KHg2GaTe4 (I-42m)

KHg2GaTe4 was derived from AgHg2GaTe4 (I-42m; itself a constructed crystal) by replacing Ag by K.

r2SCAN: meta-GGA DFT (our DFT code), gave the structure
PBEsol: plane-wave DFT (our DFT code), relaxed for itself
MACE-MPA-0: machine-learned potential, relaxed for itself

Computing times, on virtual CPUs of a shared AMD EPYC server
Method | k-points | One run
r2SCAN (our DFT code) | 5×5×5 | 1.7 min on 1 CPU
r2SCAN (VASP) | 5×5×5 | not given
PBEsol (our DFT code) | 5×5×5 | 56 s on 1 CPU
mBJ (VASP) | 5×5×5 | not given
HLE17 (VASP) | 5×5×5 | not given
MACE-MPA-0 | n/a | under 1 s on 1 CPU
One run is the wall time to compute the 8-atom cell from scratch, at fixed geometry with those k-points, plus any analysis of its bands, orbitals and charges, which differs between methods.

The cell's proportions changed by 43% as it relaxed. A machine-learned potential finds that this structure, once disturbed, distorts and gains at least 53 meV per atom.

{"space_group": "I-42m (No. 121)", "abc_angstrom": [7.473, 7.473, 10.184], "angles": [90, 90, 90], "sites": [["Ga", "2b", 0, 0, 0.5], ["K", "2a", 0, 0, 0], ["Te", "8i", 0.292, 0.292, 0.1365], ["Hg", "4d", 0, 0.5, 0.25]]}

K has 4 Te at 3.38 Å; Ga has 4 Te at 2.60 Å; Hg has 4 Te at 2.92 Å.

Property | Method and value
Formation energy (eV/atom) | r2SCAN gives −0.441, PBEsol gives −0.317, MACE-MPA-0 gives −0.402
Volume per atom (Å³) | r2SCAN gives 35.54, PBEsol gives 34.70, MACE-MPA-0 gives 37.05
Highest TO phonon at Γ (cm⁻¹) | r2SCAN gives 213, PBEsol gives 214, MACE-MPA-0 gives 191

It has no band gap in r2SCAN. The hybrid HSE06 in our DFT code has no result, as it relaxes the crystal to another structure. The hybrid HSE06 in the program VASP has no result, as it relaxes the crystal to another structure.

At 0 K, r2SCAN finds it unstable, with imaginary vibration at the zone centre (down to 30i cm⁻¹).